Relaxed surfaces of MgAs2O6 (Pbcn)

Miller indices refer to the conventional cell with roughly a = 9.6 Å, b = 9.1 Å, c = 5.3 Å. A slab's termination, or an adsorbate's site, needn't be the most stable one. Unless it was free, the lattice is the bulk crystal's, which may come from another functional.

A (110) slab (16 As, 8 Mg and 48 O atoms), relaxed in r2SCAN:
72
Lattice="5.2985 0 0 0 13.1548 0 0 0 26.9124" pbc="T T F"
O 3.542 5.839 6.99
O 4.406 12.416 6.99
O 3.565 2.962 7.266
O 4.382 9.539 7.266
Mg 3.738 1.04 7.748
Mg 4.21 7.618 7.748
As 3.491 4.478 7.914
As 4.457 11.055 7.914
O 1.975 0.254 8.147
O 0.675 6.832 8.147
O 2.052 4.465 8.918
O 0.597 11.042 8.918
O 4.743 4.511 9.139
O 3.204 11.088 9.139
As 0.795 5.632 9.266
As 1.854 12.21 9.266
O 4.66 0.799 9.469
O 3.288 7.376 9.469
O 0.844 6.064 10.843
O 1.805 12.642 10.843
As 4.784 1.419 10.978
O 0.87 2.481 11.013
As 3.164 7.996 10.978
O 1.78 9.058 11.013
O 3.508 2.602 11.128
O 4.44 9.179 11.128
As 2.139 2.574 12.214
As 0.511 9.152 12.214
O 4.843 0.373 12.255
O 3.105 6.951 12.255
Mg 1.341 5.924 12.766
Mg 1.308 12.501 12.766
O 2.047 4.028 12.951
O 0.603 10.605 12.951
O 2.224 1.213 13.148
O 0.425 7.791 13.148
O 4.874 5.364 13.764
O 3.074 11.941 13.764
O 4.696 2.549 13.962
O 3.252 9.127 13.962
Mg 3.99 0.654 14.146
Mg 3.958 7.231 14.146
As 4.788 4.003 14.699
O 2.193 6.204 14.658
As 3.16 10.581 14.699
O 0.456 12.781 14.658
O 0.859 3.975 15.785
O 1.79 10.553 15.785
O 3.519 4.096 15.899
As 2.135 5.159 15.935
O 4.429 10.674 15.899
As 0.514 11.736 15.935
O 3.494 0.513 16.07
O 4.454 7.09 16.07
O 2.01 5.779 17.444
O 0.639 12.356 17.444
As 3.445 0.945 17.647
As 4.503 7.523 17.647
O 2.094 2.067 17.774
O 0.555 8.644 17.774
O 4.701 2.113 17.994
O 3.246 8.69 17.994
O 4.624 6.323 18.765
O 3.324 12.9 18.765
As 0.841 2.1 18.999
As 1.808 8.677 18.999
Mg 1.089 5.537 19.164
Mg 1.561 12.115 19.164
O 0.916 3.615 19.647
O 1.733 10.193 19.647
O 0.893 0.739 19.923
O 1.757 7.316 19.923

A (110) slab (16 As, 8 Mg and 48 O atoms), relaxed in r2SCAN:
72
Lattice="5.2985 0 0 0 13.1548 0 0 0 28.8992" pbc="T T F"
O 4.542 0.644 7.145
O 3.406 7.221 7.145
O 1.054 2.3 8.516
O 1.595 8.877 8.516
As 4.855 1.324 8.554
As 3.093 7.901 8.554
O 3.739 2.67 8.951
O 4.209 9.247 8.951
As 2.22 2.533 9.774
As 0.429 9.11 9.774
O 5.008 0.361 9.934
O 2.94 6.938 9.934
O 1.957 3.964 10.545
O 0.692 10.542 10.545
Mg 1.372 5.905 10.642
Mg 1.277 12.482 10.642
O 2.317 1.13 10.687
O 0.332 7.708 10.687
O 4.859 5.295 11.434
O 3.089 11.872 11.434
Mg 3.993 0.616 11.772
O 4.721 2.482 11.808
Mg 3.955 7.193 11.772
O 3.227 9.059 11.808
As 4.779 3.976 12.439
O 2.225 6.218 12.434
As 3.168 10.554 12.439
O 0.424 12.795 12.434
O 0.825 4.044 13.554
O 3.478 4.078 13.6
O 1.824 10.621 13.554
O 4.47 10.656 13.6
O 3.21 0.361 13.669
As 2.134 5.177 13.72
O 4.738 6.938 13.669
As 0.515 11.754 13.72
As 3.164 0.978 15.179
O 2.089 5.794 15.23
As 4.784 7.555 15.179
O 0.561 12.372 15.23
O 1.821 2.077 15.299
O 4.474 2.111 15.345
O 0.828 8.654 15.299
O 3.474 8.689 15.345
As 0.519 2.178 16.46
O 4.874 6.515 16.465
As 2.13 8.756 16.46
O 3.073 13.092 16.465
O 0.578 3.673 17.092
Mg 1.305 5.539 17.127
O 2.072 10.25 17.092
Mg 1.344 12.117 17.127
O 0.44 0.86 17.465
O 2.209 7.437 17.465
O 2.982 5.024 18.212
O 4.966 11.602 18.212
Mg 3.926 0.25 18.257
Mg 4.021 6.828 18.257
O 3.341 2.191 18.354
O 4.607 8.768 18.354
O 0.29 5.794 18.965
O 2.359 12.371 18.965
As 3.078 3.622 19.125
As 4.87 10.199 19.125
O 1.56 3.485 19.948
O 1.09 10.062 19.948
As 0.444 4.831 20.345
As 2.205 11.409 20.345
O 4.245 3.855 20.383
O 3.703 10.432 20.383
O 0.756 5.511 21.754
O 1.893 12.088 21.754
